Relaxed surfaces of BaHg5 (P6/mmm)

Miller indices refer to the conventional cell with roughly a = 5.3 Å, c = 7.0 Å. A slab's termination, or an adsorbate's site, needn't be the most stable one. Unless it was free, the lattice is the bulk crystal's, which may come from another functional.

A (0001) slab (2 Ba and 10 Hg atoms), relaxed in r2SCAN with the first 6 atoms held:
12
Lattice="5.2979 0 0 -2.6489 4.5881 0 0 0 28.2222" pbc="T T F"
Ba 0 0 11.4
Hg 2.649 1.529 13.322
Hg 0 3.059 13.322
Hg 0 0 14.9
Hg 2.649 1.529 16.477
Hg 0 3.059 16.477
Hg 0 0 8.03
Hg 2.649 1.529 9.504
Hg 0 3.059 9.504
Ba 0 0 18.402
Hg 2.649 1.529 20.29
Hg 0 3.059 20.29

A (0001) slab (4 Ba and 20 Hg atoms), relaxed in r2SCAN:
24
Lattice="5.2979 0 0 0 9.1762 0 0 0 29.7996" pbc="T T F"
Hg 0 0 8.067
Hg 2.649 1.552 9.481
Hg 0 3.081 9.485
Hg 0 6.095 9.485
Hg 2.649 7.624 9.481
Ba 0 0 11.415
Ba 2.649 4.588 11.4
Hg 0 3.055 13.287
Hg 0 6.121 13.287
Hg 2.649 1.535 13.362
Hg 2.649 7.641 13.362
Hg 0 0 14.899
Hg 2.649 4.588 14.901
Hg 0 3.053 16.437
Hg 0 6.123 16.437
Hg 2.649 1.533 16.513
Hg 2.649 7.644 16.513
Ba 0 0 18.399
Ba 2.649 4.588 18.385
Hg 2.649 1.507 20.315
Hg 0 3.036 20.318
Hg 0 6.14 20.318
Hg 2.649 7.669 20.315
Hg 2.649 4.588 21.733

A (11-20) slab (5 Ba and 25 Hg atoms), relaxed in r2SCAN:
30
Lattice="6.9998 0 0 0 9.1762 0 0 0 26.3957" pbc="T T F"
Hg 1.966 3.039 7.758
Hg 5.034 3.039 7.758
Hg 1.966 6.137 7.758
Hg 5.034 6.137 7.758
Hg 3.5 0 7.987
Ba 0 0 8.083
Ba 0 4.588 10.432
Hg 1.948 1.555 10.579
Hg 5.051 1.555 10.579
Hg 3.5 4.588 10.64
Hg 1.948 7.621 10.579
Hg 5.051 7.621 10.579
Ba 0 0 13.198
Hg 3.5 0 13.198
Hg 1.891 3.078 13.198
Hg 5.109 3.078 13.198
Hg 1.891 6.098 13.198
Hg 5.109 6.098 13.198
Hg 1.948 1.555 15.817
Hg 5.051 1.555 15.817
Hg 3.5 4.588 15.756
Hg 1.948 7.621 15.817
Hg 5.051 7.621 15.817
Ba 0 4.588 15.964
Ba 0 0 18.312
Hg 3.5 0 18.409
Hg 1.966 3.039 18.638
Hg 5.034 3.039 18.638
Hg 1.966 6.137 18.638
Hg 5.034 6.137 18.638

A (10-10) slab (3 Ba and 15 Hg atoms), relaxed in r2SCAN:
18
Lattice="5.2979 0 0 0 6.9998 0 0 0 28.0349" pbc="T T F"
Hg 0 1.984 7.831
Hg 0 5.015 7.831
Hg 2.649 3.5 9.384
Ba 2.649 0 9.452
Hg 0 1.952 10.981
Hg 0 5.047 10.981
Hg 2.649 1.924 12.479
Hg 2.649 5.076 12.479
Ba 0 0 14.017
Hg 0 3.5 14.017
Hg 2.649 1.924 15.556
Hg 2.649 5.076 15.556
Hg 0 1.952 17.054
Hg 0 5.047 17.054
Ba 2.649 0 18.583
Hg 2.649 3.5 18.651
Hg 0 1.984 20.204
Hg 0 5.015 20.204

A (10-12) slab (5 Ba and 25 Hg atoms), relaxed in r2SCAN:
30
Lattice="5.2979 0 0 0 11.5412 0 0 0 28.1327" pbc="T T F"
Hg 2.649 2.032 7.91
Hg 0 8.141 8.171
Hg 2.649 10.108 8.462
Ba 0 4.304 8.597
Hg 0 0.652 8.752
Hg 2.649 6.74 8.937
Hg 0 9.78 10.759
Hg 2.649 4.202 10.879
Ba 2.649 0.56 11.297
Hg 0 6.41 11.286
Hg 2.649 8.499 11.622
Hg 0 3.008 11.866
Hg 2.649 6.05 13.436
Hg 0 0.558 13.732
Hg 2.649 2.72 14.066
Ba 0 8.491 14.066
Hg 0 4.882 14.401
Hg 2.649 10.932 14.696
Hg 0 2.433 16.266
Hg 2.649 8.483 16.51
Ba 2.649 4.881 16.835
Hg 0 10.571 16.846
Hg 2.649 1.239 17.254
Hg 0 7.202 17.374
Hg 2.649 10.242 19.196
Hg 0 4.788 19.381
Ba 0 1.137 19.536
Hg 2.649 6.874 19.67
Hg 0 8.841 19.962
Hg 2.649 3.409 20.222

A (10-11) slab (8 Ba and 40 Hg atoms), relaxed in r2SCAN:
48
Lattice="8.7786 0 0 -3.1972 10.1018 0 0 0 31.149" pbc="T T F"
Hg 2.715 0.856 7.9
Hg 0.097 2.747 8.468
Hg -1.551 7.922 8.459
Hg 7.119 5.037 9.449
Ba 5.547 1.762 9.778
Ba 3.946 6.807 9.828
Hg 5.502 10.085 9.789
Hg 2.542 3.561 10.002
Hg 0.92 8.648 10.016
Hg 0.818 5.812 11.187
Hg 2.487 0.787 11.414
Hg -0.528 2.576 11.901
Hg -2.124 7.694 11.872
Hg 5.42 4.489 12.052
Hg 3.678 9.511 12.146
Hg 3.768 6.731 13.324
Hg 5.389 1.73 13.377
Ba 2.312 3.528 13.706
Hg -0.831 5.297 13.735
Hg 0.715 0.221 13.826
Ba 0.703 8.546 13.753
Hg 6.294 7.54 15.135
Hg 7.959 2.524 15.153
Hg 5.187 4.402 15.549
Hg 3.565 9.482 15.6
Hg 3.989 1.258 15.996
Hg 2.457 6.343 16.014
Hg 2.454 3.561 17.323
Ba 0.857 0.253 17.443
Ba -0.731 5.338 17.396
Hg 0.804 8.587 17.414
Hg 6.559 2.052 17.772
Hg 4.983 7.152 17.825
Hg 5.073 4.373 19.003
Hg 3.331 9.395 19.097
Hg 3.697 1.206 19.248
Hg 2.096 6.189 19.277
Hg 0.683 2.995 19.735
Hg -0.845 8.071 19.962
Hg 0.628 0.221 21.147
Hg -0.947 5.236 21.133
Ba 4.805 7.076 21.321
Ba 6.401 2.02 21.371
Hg 3.25 3.799 21.36
Hg 1.632 8.847 21.7
Hg 3.072 1.034 22.681
Hg 1.524 5.961 22.69
Hg 0.455 2.925 23.249

A (21-30) slab (6 Ba and 30 Hg atoms), relaxed in r2SCAN:
36
Lattice="6.9998 0 0 0 14.0168 0 0 0 25.6268" pbc="T T F"
Hg 1.974 12.897 7.897
Hg 5.025 12.897 7.897
Hg 3.5 9.908 8.49
Ba 0 9.988 8.697
Hg 1.97 6.924 8.837
Hg 5.029 6.924 8.837
Hg 1.923 3.885 9.464
Hg 5.077 3.885 9.464
Hg 3.5 1.038 9.744
Ba 0 0.879 10.304
Hg 1.967 11.933 10.947
Hg 5.033 11.933 10.947
Hg 1.95 8.922 11.378
Hg 5.05 8.922 11.378
Ba 0 5.967 11.773
Hg 3.5 6.059 11.838
Hg 1.98 2.99 12.495
Hg 5.019 2.99 12.495
Hg 1.98 0.014 13.132
Hg 5.019 0.014 13.132
Hg 3.5 10.961 13.789
Ba 0 11.053 13.854
Hg 1.95 8.098 14.248
Hg 5.05 8.098 14.248
Hg 1.967 5.088 14.68
Hg 5.033 5.088 14.68
Ba 0 2.124 15.323
Hg 3.5 1.965 15.882
Hg 1.923 13.136 16.162
Hg 5.077 13.136 16.162
Hg 1.97 10.097 16.79
Hg 5.029 10.097 16.79
Ba 0 7.032 16.93
Hg 3.5 7.112 17.137
Hg 1.974 4.123 17.73
Hg 5.025 4.123 17.73

A (21-31) slab (14 Ba and 70 Hg atoms), relaxed in r2SCAN:
84
Lattice="11.5412 0 0 -1.195 17.5166 0 0 0 27.5827" pbc="T T F"
Hg 0.767 14.753 7.918
Hg 9.22 13.972 8.298
Hg 0.277 2.502 8.594
Hg 7.188 3.629 8.683
Hg -0.421 11.646 8.7
Hg 6.635 12.328 8.666
Hg 10.003 4.893 8.885
Ba 3.029 12.34 9
Ba 3.637 3.52 9.058
Hg 9.118 1.31 9.347
Hg 8.582 10.037 9.274
Hg 2.39 0.21 9.396
Hg 1.846 9.049 9.525
Hg 5.835 0.82 9.607
Hg 5.136 9.532 9.559
Hg 10.851 7.539 9.975
Hg 10.263 16.144 10.233
Hg 3.704 6.759 10.32
Hg 3.136 15.558 10.251
Ba 7.282 6.856 10.389
Ba 6.699 15.59 10.388
Hg 1.139 5.09 10.848
Hg 0.616 13.723 11.137
Hg 8.823 13.063 11.484
Hg 6.019 3.635 11.623
Hg 5.44 12.363 11.558
Hg 9.158 4.193 11.763
Hg 3.561 1.784 12.016
Ba -0.56 10.427 12.047
Ba 0 1.626 12.118
Hg 2.998 10.591 12.083
Hg 7.342 10.02 12.178
Hg 7.959 1.251 12.271
Hg 4.37 16.963 12.732
Hg 4.945 8.218 12.763
Hg 1.02 16.486 12.798
Hg 9.696 7.239 12.886
Hg 1.628 7.771 12.873
Hg 9.059 15.986 13.097
Hg 0.085 4.761 13.662
Hg 6.678 14.104 13.677
Ba 3.648 5.056 13.791
Ba 3.05 13.814 13.791
Hg 7.21 5.35 13.92
Hg -0.577 13.525 13.906
Hg 8.583 11.643 14.486
Hg 5.668 2.34 14.709
Hg 9.141 2.872 14.697
Hg 2.351 1.894 14.82
Hg 5.081 11.142 14.785
Hg 1.73 10.666 14.851
Hg 10.878 8.861 15.312
Hg 11.495 0.092 15.405
Ba 7.296 8.485 15.465
Hg 3.103 17.037 15.5
Ba 6.661 17.202 15.536
Hg 3.735 8.327 15.566
Hg 9.679 5.919 15.82
Hg 1.277 6.476 15.96
Hg 0.661 15.265 16.025
Hg 8.819 14.566 16.099
Hg 5.485 13.906 16.445
Hg 6.156 5.021 16.734
Ba 0.014 3.256 17.194
Ba -0.599 12.039 17.194
Hg 3.591 3.353 17.263
Hg 7.378 11.484 17.349
Hg 2.965 12.071 17.332
Hg 7.986 2.573 17.608
Hg 2.16 0.579 18.024
Hg 1.461 9.292 17.975
Hg 5.45 1.063 18.057
Hg 9.719 8.802 18.236
Hg 4.906 9.901 18.187
Hg 10.255 0.075 18.309
Ba 3.659 6.592 18.525
Ba 3.072 15.288 18.583
Hg 8.834 5.218 18.698
Hg 0.108 6.483 18.9
Hg -0.534 15.3 18.916
Hg 6.522 15.982 18.883
Hg 7.019 7.61 18.988
Hg 8.422 13.656 19.285
Hg 5.334 12.876 19.665
